Relaxed structures: PdSi2P3

In PdSi2P3, one P atom in 15 (next to 2 Pd and 2 Si) was replaced by C, S or As. All runs used one cell of 30 atoms, in which the atoms and the lattice relaxed.

PdSi2P3 (Imm2), relaxed in PBEsol:
{"group": "Imm2", "cell": {"a": 3.524, "b": 11.285, "c": 5.466}, "sites": [["P", "2b", 0, 0.5, 0.7639], ["P", "4d", 0, 0.1692, 0.7451], ["Pd", "2a", 0, 0, 0.9988], ["Si", "4d", 0, 0.3325, 0.9876]]}

PdSi2P3 (Imm2), relaxed in HSE06:
{"group": "Imm2", "cell": {"a": 3.531, "b": 11.288, "c": 5.487}, "sites": [["P", "2b", 0, 0.5, 0.2337], ["P", "4d", 0, 0.1709, 0.2582], ["Pd", "2a", 0, 0, 0.9976], ["Si", "4d", 0, 0.3323, 0.0123]]}

C substituting for P (next to 2 Pd and 2 Si) in PdSi2P3 (Imm2), 1 in 15, relaxed in r2SCAN:
30
Lattice="5.2703 -5.5828 -2.7172 -5.2703 -5.5828 2.7172 -7.0242 0 -5.4287" pbc="T T T"
P -3.502 -5.583 -6.667
Si -3.523 -7.481 -5.479
Si -3.523 -3.685 -5.479
P -1.755 -7.567 -4.11
P -8.785 -7.429 -4.093
P -5.292 -7.43 -4.086
P -8.785 -3.737 -4.093
P -5.292 -3.735 -4.086
P -1.755 -3.599 -4.11
Si -1.748 -9.516 -2.906
Si -1.748 -1.65 -2.906
Si -5.275 -9.294 -2.803
Pd -1.715 -5.583 -2.766
Si -5.275 -1.872 -2.803
Pd 1.76 -5.583 -2.687
Pd 5.225 -5.583 -2.733
Pd -8.46 -5.583 -2.498
Pd -5.59 -5.583 -2.512
P 0.001 -9.271 -1.468
P 0.001 -1.895 -1.468
P -3.483 -9.286 -1.45
P -3.56 -5.583 -1.367
P -3.483 -1.88 -1.45
P -10.489 -5.583 -1.347
P -0.014 -5.583 -1.257
C -7.018 -5.583 -0.973
Si -3.492 -7.455 -0.112
Si -0.013 -7.485 -0.074
Si -3.492 -3.71 -0.112
Si -0.013 -3.68 -0.074

C substituting for P (next to 2 Pd and 2 Si) in PdSi2P3 (Imm2), 1 in 15, relaxed in PBEsol:
30
Lattice="5.241 -5.5723 -2.7021 -5.241 -5.5723 2.7021 -6.9853 0 -5.3989" pbc="T T T"
P -3.49 -5.572 -6.641
Si -3.509 -7.468 -5.448
Si -3.509 -3.676 -5.448
P -1.745 -7.533 -4.071
P -1.745 -3.612 -4.071
P -8.738 -7.39 -4.047
P -5.263 -7.395 -4.037
P -8.738 -3.755 -4.047
P -5.263 -3.749 -4.037
Si -1.739 -9.495 -2.902
Si -1.739 -1.649 -2.902
Si -5.244 -9.281 -2.79
Pd -1.689 -5.572 -2.766
Si -5.244 -1.864 -2.79
Pd 1.74 -5.572 -2.689
Pd 5.19 -5.572 -2.736
Pd -8.41 -5.572 -2.502
Pd -5.565 -5.572 -2.514
P -3.458 -9.281 -1.428
P -0.002 -9.268 -1.449
P -10.43 -5.572 -1.362
P -3.54 -5.572 -1.386
P -3.458 -1.864 -1.428
P -0.002 -1.877 -1.449
P -0.01 -5.572 -1.244
C -6.981 -5.572 -0.989
Si -0.011 -7.477 -0.066
Si -3.469 -7.435 -0.115
Si -3.469 -3.71 -0.115
Si -0.011 -3.668 -0.066

C substituting for P (next to 2 Pd and 2 Si) in PdSi2P3 (Imm2), 1 in 15, relaxed in HSE06:
30
Lattice="5.2366 -5.575 -2.7227 -5.2366 -5.575 2.7227 -6.9772 0 -5.4356" pbc="T T T"
P -3.485 -5.575 -6.645
Si -3.5 -7.483 -5.481
Si -3.5 -3.668 -5.481
P -1.741 -7.568 -4.117
P -8.73 -7.42 -4.101
P -5.255 -7.419 -4.087
P -8.73 -3.73 -4.101
P -5.255 -3.731 -4.087
P -1.741 -3.582 -4.117
Si -1.736 -9.505 -2.911
Si -1.736 -1.645 -2.911
Si -5.247 -9.285 -2.815
Pd -1.662 -5.575 -2.769
Si -5.247 -1.865 -2.815
Pd 1.755 -5.575 -2.68
Pd 5.136 -5.575 -2.74
Pd -8.394 -5.575 -2.493
Pd -5.561 -5.575 -2.503
P -3.462 -9.281 -1.458
P 0.008 -9.252 -1.481
P -3.462 -1.869 -1.458
P 0.008 -1.899 -1.481
P -10.447 -5.575 -1.362
P -3.513 -5.575 -1.375
P -0.006 -5.575 -1.238
C -6.972 -5.575 -0.966
Si -3.463 -7.451 -0.126
Si -0.011 -7.483 -0.07
Si -3.463 -3.699 -0.126
Si -0.011 -3.667 -0.07

S substituting for P (next to 2 Pd and 2 Si) in PdSi2P3 (Imm2), 1 in 15, relaxed in r2SCAN:
30
Lattice="5.355 -5.6307 -2.7373 -5.355 -5.6307 2.7373 -7.1372 0 -5.4689" pbc="T T T"
P -0.053 -5.631 -6.81
P -3.58 -5.631 -6.72
Si -3.581 -7.526 -5.522
Si -3.581 -3.735 -5.522
P -1.777 -7.572 -4.16
P -1.777 -3.69 -4.16
P -8.923 -7.544 -4.132
P -5.359 -7.536 -4.127
P -8.923 -3.718 -4.132
P -5.359 -3.725 -4.127
Si -5.358 -9.39 -2.829
Si -1.783 -9.345 -2.767
Pd -8.932 -5.631 -2.757
Pd -1.721 -5.631 -2.76
Si -5.358 -1.871 -2.829
Si -1.783 -1.916 -2.767
Pd -5.344 -5.631 -2.743
Pd 1.801 -5.631 -2.712
Pd 5.267 -5.631 -2.743
P -3.58 -9.353 -1.413
P 0.017 -9.343 -1.422
P -3.58 -1.908 -1.413
P 0.017 -1.919 -1.422
P -3.516 -5.631 -1.331
P 0.016 -5.631 -1.275
S -7.141 -5.631 -1.156
Si -3.549 -7.5 -0.082
Si -0.002 -7.522 -0.053
Si -3.549 -3.761 -0.082
Si -0.002 -3.74 -0.053

S substituting for P (next to 2 Pd and 2 Si) in PdSi2P3 (Imm2), 1 in 15, relaxed in PBEsol:
30
Lattice="5.323 -5.6174 -2.7254 -5.323 -5.6174 2.7254 -7.0945 0 -5.4452" pbc="T T T"
P -3.583 -5.617 -6.716
Si -3.574 -7.503 -5.509
Si -3.574 -3.732 -5.509
P -1.765 -7.515 -4.151
P -1.765 -3.72 -4.151
P -8.879 -7.506 -4.107
P -5.322 -7.505 -4.078
P -8.879 -3.729 -4.107
P -5.322 -3.73 -4.078
Si -5.31 -9.387 -2.832
Pd -1.675 -5.617 -2.768
Pd 5.233 -5.617 -2.752
Si -5.31 -1.848 -2.832
Si -1.769 -9.282 -2.742
Pd -8.757 -5.617 -2.73
Pd -5.436 -5.617 -2.706
Pd 1.759 -5.617 -2.729
Si -1.769 -1.953 -2.742
P -3.561 -9.334 -1.387
P 0.023 -9.334 -1.392
P -10.658 -5.617 -1.393
P -3.52 -5.617 -1.395
P -3.561 -1.9 -1.387
P 0.023 -1.901 -1.392
P 0.026 -5.617 -1.252
S -7.105 -5.617 -1.088
Si -3.54 -7.462 -0.099
Si -3.54 -3.773 -0.099
Si 0.007 -7.505 -0.04
Si 0.007 -3.729 -0.04

S substituting for P (next to 2 Pd and 2 Si) in PdSi2P3 (Imm2), 1 in 15, relaxed in HSE06:
30
Lattice="5.3308 -5.61 -2.7536 -5.3308 -5.61 2.7536 -7.0885 0 -5.4693" pbc="T T T"
P -0.113 -5.61 -6.847
P -3.536 -5.61 -6.642
Si -3.535 -7.525 -5.498
Si -3.535 -3.695 -5.498
P -1.741 -7.571 -4.149
P -8.848 -7.513 -4.118
P -5.333 -7.504 -4.15
P -8.848 -3.707 -4.118
P -5.333 -3.716 -4.15
P -1.741 -3.649 -4.149
Si -5.352 -9.356 -2.848
Si -1.755 -9.347 -2.781
Pd -8.932 -5.61 -2.769
Pd 5.12 -5.61 -2.759
Si -5.352 -1.864 -2.848
Si -1.755 -1.873 -2.781
Pd -5.131 -5.61 -2.748
Pd -1.854 -5.61 -2.749
Pd 1.889 -5.61 -2.715
P -3.563 -9.345 -1.441
P 0.025 -9.301 -1.423
P -0.012 -5.61 -1.361
P -3.563 -1.875 -1.441
P 0.025 -1.919 -1.423
S -7.034 -5.61 -1.193
P -3.472 -5.61 -1.201
Si -0.017 -7.474 -0.083
Si -0.017 -3.746 -0.083
Si -3.519 -7.529 -0.046
Si -3.519 -3.691 -0.046

As substituting for P (next to 2 Pd and 2 Si) in PdSi2P3 (Imm2), 1 in 15, relaxed in r2SCAN:
30
Lattice="5.321 -5.6716 -2.7549 -5.321 -5.6716 2.7549 -7.0936 0 -5.5077" pbc="T T T"
P -3.532 -5.672 -6.826
P -0.022 -5.672 -6.72
Si -3.536 -7.56 -5.584
Si -3.536 -3.783 -5.584
P -8.859 -7.617 -4.166
P -5.314 -7.609 -4.191
P -1.774 -7.584 -4.167
P -1.774 -3.759 -4.167
P -8.859 -3.726 -4.166
P -5.314 -3.734 -4.191
Si -5.322 -9.423 -2.802
Si -1.779 -9.401 -2.812
Pd -9.08 -5.672 -2.825
Pd -5.105 -5.672 -2.828
Pd 1.77 -5.672 -2.754
Si -5.322 -1.92 -2.802
Si -1.779 -1.942 -2.812
Pd -12.356 -5.672 -2.736
Pd -1.83 -5.672 -2.718
P -3.547 -9.399 -1.409
P -0.011 -9.405 -1.407
As -7.093 -5.672 -1.41
P -3.547 -1.944 -1.409
P -0.011 -1.938 -1.407
P -0.01 -5.672 -1.305
P -3.529 -5.672 -1.204
Si -0.004 -7.565 -0.07
Si -0.004 -3.778 -0.07
Si -3.548 -7.586 -0.033
Si -3.548 -3.757 -0.033

As substituting for P (next to 2 Pd and 2 Si) in PdSi2P3 (Imm2), 1 in 15, relaxed in PBEsol:
30
Lattice="5.2839 -5.6574 -2.7485 -5.2839 -5.6574 2.7485 -7.0434 0 -5.4935" pbc="T T T"
P -3.496 -5.657 -6.828
P -0.025 -5.657 -6.689
Si -3.504 -7.537 -5.573
Si -3.504 -3.777 -5.573
P -5.276 -7.571 -4.174
P -5.276 -3.744 -4.174
P -8.794 -7.583 -4.137
P -1.762 -7.55 -4.136
P -1.762 -3.765 -4.136
P -8.794 -3.732 -4.137
Si -5.286 -9.387 -2.792
Si -1.767 -9.385 -2.811
Pd -9.041 -5.657 -2.829
Pd -5.043 -5.657 -2.837
Pd 1.763 -5.657 -2.768
Si -5.286 -1.927 -2.792
Si -1.767 -1.93 -2.811
Pd -12.249 -5.657 -2.746
Pd -1.845 -5.657 -2.727
P -3.521 -9.393 -1.392
P -0.014 -9.398 -1.387
As -7.042 -5.657 -1.441
P -3.521 -1.922 -1.392
P -0.014 -1.916 -1.387
P -0.019 -5.657 -1.328
P -3.506 -5.657 -1.185
Si -0.008 -7.541 -0.078
Si -0.008 -3.774 -0.078
Si -3.522 -7.576 -0.026
Si -3.522 -3.738 -0.026

As substituting for P (next to 2 Pd and 2 Si) in PdSi2P3 (Imm2), 1 in 15, relaxed in HSE06:
30
Lattice="5.2979 -5.6607 -2.7559 -5.2979 -5.6607 2.7559 -7.0623 0 -5.509" pbc="T T T"
P -3.512 -5.661 -6.83
P -0.023 -5.661 -6.708
Si -3.518 -7.543 -5.586
Si -3.518 -3.778 -5.586
P -8.818 -7.606 -4.166
P -5.291 -7.596 -4.197
P -1.766 -7.572 -4.169
P -8.818 -3.715 -4.166
P -5.291 -3.726 -4.197
P -1.766 -3.749 -4.169
Si -5.298 -9.398 -2.801
Si -1.772 -9.386 -2.819
Pd -9.061 -5.661 -2.821
Pd -5.061 -5.661 -2.825
Pd 1.76 -5.661 -2.755
Si -5.298 -1.924 -2.801
Si -1.772 -1.935 -2.819
Pd -12.285 -5.661 -2.731
Pd -1.839 -5.661 -2.714
P -3.53 -9.376 -1.413
P -0.014 -9.384 -1.411
As -7.062 -5.661 -1.421
P -3.53 -1.945 -1.413
P -0.014 -1.938 -1.411
P -0.017 -5.661 -1.308
P -3.512 -5.661 -1.189
Si -0.006 -7.551 -0.074
Si -0.006 -3.771 -0.074
Si -3.531 -7.576 -0.028
Si -3.531 -3.745 -0.028
